Relaxed structures from a DFT study of these cases:
- W (Im-3m)
- pseudomorphic W on Ag(100)

They can include metastable forms and reference structures, such as a clean host or a free molecule. Learned potentials proposed many of the starting structures, and made any amorphous part.

Whole layers (Ag9W), relaxed in r2SCAN+rVV10 with the first 2 atoms held:
10
Lattice="2.8829 0 0 0 2.8829 0 0 0 38.3" pbc="T T F"
Ag 0 0 2
Ag 1.441 1.441 4.039
Ag 0 0 6.085
Ag 1.441 1.441 8.129
Ag 0 0 10.167
Ag 1.441 1.441 12.21
Ag 0 0 14.25
Ag 1.441 1.441 16.29
Ag 0 0 18.335
W 1.441 1.441 20.332

Whole layers (Ag9W), relaxed in PBEsol with the first 2 atoms held:
10
Lattice="2.8668 0 0 0 2.8668 0 0 0 38.0859" pbc="T T F"
Ag 0 0 1.989
Ag 1.433 1.433 4.016
Ag 0 0 6.048
Ag 1.433 1.433 8.079
Ag 0 0 10.106
Ag 1.433 1.433 12.138
Ag 0 0 14.166
Ag 1.433 1.433 16.193
Ag 0 0 18.233
W 1.433 1.433 20.211

Whole layers (Ag9W), relaxed in rev-vdW-DF2 with the first 2 atoms held:
10
Lattice="2.9051 0 0 0 2.9051 0 0 0 38.5961" pbc="T T F"
Ag 0 0 2.015
Ag 1.453 1.453 4.07
Ag 0 0 6.131
Ag 1.453 1.453 8.192
Ag 0 0 10.248
Ag 1.453 1.453 12.308
Ag 0 0 14.364
Ag 1.453 1.453 16.42
Ag 0.001 0.001 18.484
W 1.453 1.453 20.477

Whole layers (Ag9W), relaxed in RPBE with the first 2 atoms held:
10
Lattice="2.9775 0 0 0 2.9775 0 0 0 39.5578" pbc="T T F"
Ag 0 0 2.066
Ag 1.489 1.489 4.171
Ag 0 0 6.282
Ag 1.489 1.489 8.393
Ag 2.977 2.977 10.498
Ag 1.488 1.488 12.606
Ag 2.977 2.977 14.712
Ag 1.488 1.488 16.819
Ag 2.977 2.977 18.932
W 1.488 1.488 20.905

Whole layers (Ag9W2), relaxed in r2SCAN+rVV10 with the first 2 atoms held:
11
Lattice="2.8829 0 0 0 2.8829 0 0 0 38.3" pbc="T T F"
Ag 0 0 2
Ag 1.441 1.441 4.039
Ag 0.001 0.001 6.086
Ag 1.442 1.442 8.13
Ag 0.001 0.001 10.172
Ag 1.443 1.443 12.214
Ag 0.002 0.002 14.255
Ag 1.444 1.444 16.298
Ag 0.003 0.003 18.343
W 1.445 1.445 20.426
W 0.004 0.004 22.369

Whole layers (Ag9W2), relaxed in r2SCAN+rVV10 with the first 2 atoms held:
11
Lattice="2.8829 0 0 0 2.8829 0 0 0 38.3" pbc="T T F"
Ag 0 0 2
Ag 1.441 1.441 4.039
Ag 0.002 0.004 6.087
Ag 1.445 1.449 8.133
Ag 0.005 0.011 10.176
Ag 1.447 1.455 12.217
Ag 0.006 0.016 14.258
Ag 1.447 1.458 16.301
Ag 0.009 0.021 18.352
W 1.402 1.415 20.434
W 0.41 0.423 22.386

Whole layers (Ag9W2), relaxed in PBEsol with the first 2 atoms held:
11
Lattice="2.8668 0 0 0 2.8668 0 0 0 38.0859" pbc="T T F"
Ag 0 0 1.989
Ag 1.433 1.433 4.016
Ag 0.002 0.002 6.049
Ag 1.437 1.437 8.081
Ag 0.006 0.005 10.111
Ag 1.441 1.44 12.14
Ag 0.009 0.009 14.167
Ag 1.443 1.442 16.198
Ag 0.016 0.015 18.242
W 1.399 1.398 20.302
W 0.405 0.404 22.26

Whole layers (Ag9W2), relaxed in rev-vdW-DF2 with the first 2 atoms held:
11
Lattice="2.9051 0 0 0 2.9051 0 0 0 38.5961" pbc="T T F"
Ag 0 0 2.015
Ag 1.453 1.453 4.07
Ag 0 2.905 6.131
Ag 1.452 1.452 8.19
Ag 2.905 2.904 10.247
Ag 1.452 1.452 12.303
Ag 2.904 2.904 14.358
Ag 1.449 1.448 16.417
Ag 2.903 2.903 18.485
W 1.388 1.388 20.57
W 0.359 0.358 22.482

Whole layers (Ag9W2), relaxed in r2SCAN+rVV10 with the first 2 atoms held:
11
Lattice="2.8829 0 0 0 2.8829 0 0 0 38.3" pbc="T T F"
Ag 0 0 2
Ag 1.441 1.441 4.039
Ag 2.881 0.001 6.088
Ag 1.439 1.443 8.135
Ag 2.879 0.003 10.179
Ag 1.437 1.445 12.222
Ag 2.877 0.005 14.265
Ag 1.434 1.447 16.308
Ag 2.877 0.007 18.356
W 1.361 1.449 20.495
W 0.434 0.007 22.235

Whole layers (Ag9W2), relaxed in PBEsol with the first 2 atoms held:
11
Lattice="2.8668 0 0 0 2.8668 0 0 0 38.0859" pbc="T T F"
Ag 0 0 1.989
Ag 1.433 1.433 4.016
Ag 0.001 0.001 6.049
Ag 1.436 1.435 8.081
Ag 0.004 0.002 10.113
Ag 1.438 1.437 12.143
Ag 0.006 0.004 14.173
Ag 1.44 1.438 16.203
Ag 0.009 0.006 18.244
W 1.37 1.439 20.365
W 0.427 0.007 22.109

Whole layers (Ag9W2), relaxed in rev-vdW-DF2 with the first 2 atoms held:
11
Lattice="2.9051 0 0 0 2.9051 0 0 0 38.5961" pbc="T T F"
Ag 0 0 2.015
Ag 1.453 1.453 4.07
Ag 2.903 0.001 6.132
Ag 1.449 1.455 8.193
Ag 2.9 0.003 10.252
Ag 1.446 1.456 12.311
Ag 2.897 0.005 14.369
Ag 1.442 1.458 16.429
Ag 2.893 0.007 18.495
W 1.354 1.46 20.642
W 0.399 0.008 22.364

Whole layers (Ag9W2), relaxed in RPBE with the first 2 atoms held:
11
Lattice="2.9775 0 0 0 2.9775 0 0 0 39.5578" pbc="T T F"
Ag 0 0 2.066
Ag 1.489 1.489 4.171
Ag 0.002 2.977 6.282
Ag 1.493 1.488 8.392
Ag 0.006 2.976 10.499
Ag 1.497 1.487 12.605
Ag 0.009 2.976 14.712
Ag 1.498 1.488 16.823
Ag 0.01 0 18.936
W 1.394 1.49 21.117
W 0.391 0.001 22.782

Whole layers (Ag9W3), relaxed in r2SCAN+rVV10 with the first 2 atoms held:
12
Lattice="2.8829 0 0 0 2.8829 0 0 0 38.3" pbc="T T F"
Ag 0 0 2
Ag 1.441 1.441 4.039
Ag 0 0 6.088
Ag 1.441 1.442 8.134
Ag 2.882 0 10.18
Ag 1.441 1.442 12.223
Ag 2.882 0 14.265
Ag 1.44 1.442 16.305
Ag 0.004 0.001 18.354
W 1.431 1.442 20.428
W 0.257 0.016 22.412
W 2.064 1.477 24.219

Whole layers (Ag9W3), relaxed in PBEsol with the first 2 atoms held:
12
Lattice="2.8668 0 0 0 2.8668 0 0 0 38.0859" pbc="T T F"
Ag 0 0 1.989
Ag 1.433 1.433 4.016
Ag 0 0 6.051
Ag 1.433 1.433 8.084
Ag 2.866 2.866 10.117
Ag 1.433 1.433 12.148
Ag 2.866 2.866 14.178
Ag 1.433 1.433 16.206
Ag 0.003 0.003 18.252
W 1.422 1.422 20.312
W 0.198 0.198 22.307
W 1.88 1.88 24.174

Whole layers (Ag9W3), relaxed in rev-vdW-DF2 with the first 2 atoms held:
12
Lattice="2.9051 0 0 0 2.9051 0 0 0 38.5961" pbc="T T F"
Ag 0 0 2.015
Ag 1.453 1.453 4.07
Ag 0.003 0.003 6.132
Ag 1.457 1.457 8.194
Ag 0.007 0.007 10.254
Ag 1.461 1.461 12.313
Ag 0.01 0.01 14.371
Ag 1.463 1.463 16.427
Ag 0.01 0.01 18.493
W 1.462 1.462 20.574
W 0.051 0.051 22.517
W 1.62 1.62 24.224

Whole layers (Ag9W3), relaxed in RPBE with the first 2 atoms held:
12
Lattice="2.9775 0 0 0 2.9775 0 0 0 39.5578" pbc="T T F"
Ag 0 0 2.066
Ag 1.489 1.489 4.171
Ag 2.977 2.977 6.284
Ag 1.487 1.487 8.398
Ag 2.975 2.975 10.509
Ag 1.486 1.486 12.618
Ag 2.974 2.974 14.729
Ag 1.484 1.484 16.834
Ag 2.972 2.972 18.944
W 1.483 1.483 21.071
W 2.972 2.972 22.807
W 1.483 1.483 24.421

Whole layers (Ag9W3), relaxed in r2SCAN+rVV10 with the first 2 atoms held:
12
Lattice="2.8829 0 0 0 2.8829 0 0 0 38.3" pbc="T T F"
Ag 0 0 2
Ag 1.441 1.441 4.039
Ag 0.001 0.001 6.087
Ag 1.443 1.443 8.134
Ag 0.003 0.003 10.18
Ag 1.445 1.445 12.223
Ag 0.004 0.004 14.265
Ag 1.446 1.446 16.304
Ag 0.01 0.01 18.355
W 1.437 1.437 20.424
W 0.246 0.246 22.444
W 1.98 1.98 24.348

Whole layers (Ag9W3), relaxed in r2SCAN+rVV10 with the first 2 atoms held:
12
Lattice="2.8829 0 0 0 2.8829 0 0 0 38.3" pbc="T T F"
Ag 0 0 2
Ag 1.441 1.441 4.039
Ag 0.001 0.001 6.088
Ag 1.443 1.443 8.135
Ag 0.003 0.003 10.181
Ag 1.445 1.445 12.225
Ag 0.005 0.005 14.267
Ag 1.447 1.447 16.308
Ag 0.002 0.002 18.359
W 1.459 1.459 20.429
W 2.65 2.65 22.448
W 0.916 0.916 24.352

Whole layers (Ag9W), relaxed in r2SCAN+rVV10 with the first 2 atoms held:
10
Lattice="2.8829 0 0 0 2.8829 0 0 0 38.3" pbc="T T F"
Ag 0 0 2
Ag 1.441 1.441 4.039
Ag 0 0 6.086
Ag 1.441 1.441 8.137
Ag 0 0 10.184
Ag 1.441 1.441 12.225
Ag 0 0 14.27
Ag 1.441 1.441 16.316
W 0 0 18.365
Ag 1.441 1.441 20.326

Whole layers (Ag9W), relaxed in PBEsol with the first 2 atoms held:
10
Lattice="2.8668 0 0 0 2.8668 0 0 0 38.0859" pbc="T T F"
Ag 0 0 1.989
Ag 1.433 1.433 4.016
Ag 0 0 6.049
Ag 1.433 1.433 8.086
Ag 0 0 10.121
Ag 1.433 1.433 12.15
Ag 0 0 14.182
Ag 1.433 1.433 16.218
W 0 0 18.25
Ag 1.433 1.433 20.194

Whole layers (Ag9W), relaxed in rev-vdW-DF2 with the first 2 atoms held:
10
Lattice="2.9051 0 0 0 2.9051 0 0 0 38.5961" pbc="T T F"
Ag 0 0 2.015
Ag 1.453 1.453 4.07
Ag 0 0 6.13
Ag 1.453 1.453 8.195
Ag 0 0 10.257
Ag 1.453 1.453 12.312
Ag 0 0 14.374
Ag 1.453 1.453 16.439
W 0 0 18.483
Ag 1.453 1.453 20.442

Whole layers (Ag9W), relaxed in RPBE with the first 2 atoms held:
10
Lattice="2.9775 0 0 0 2.9775 0 0 0 39.5578" pbc="T T F"
Ag 0 0 2.066
Ag 1.489 1.489 4.171
Ag 0 0 6.282
Ag 1.489 1.489 8.4
Ag 0 0 10.514
Ag 1.489 1.489 12.62
Ag 0 0 14.737
Ag 1.489 1.489 16.857
W 0 0 18.901
Ag 1.489 1.489 20.852
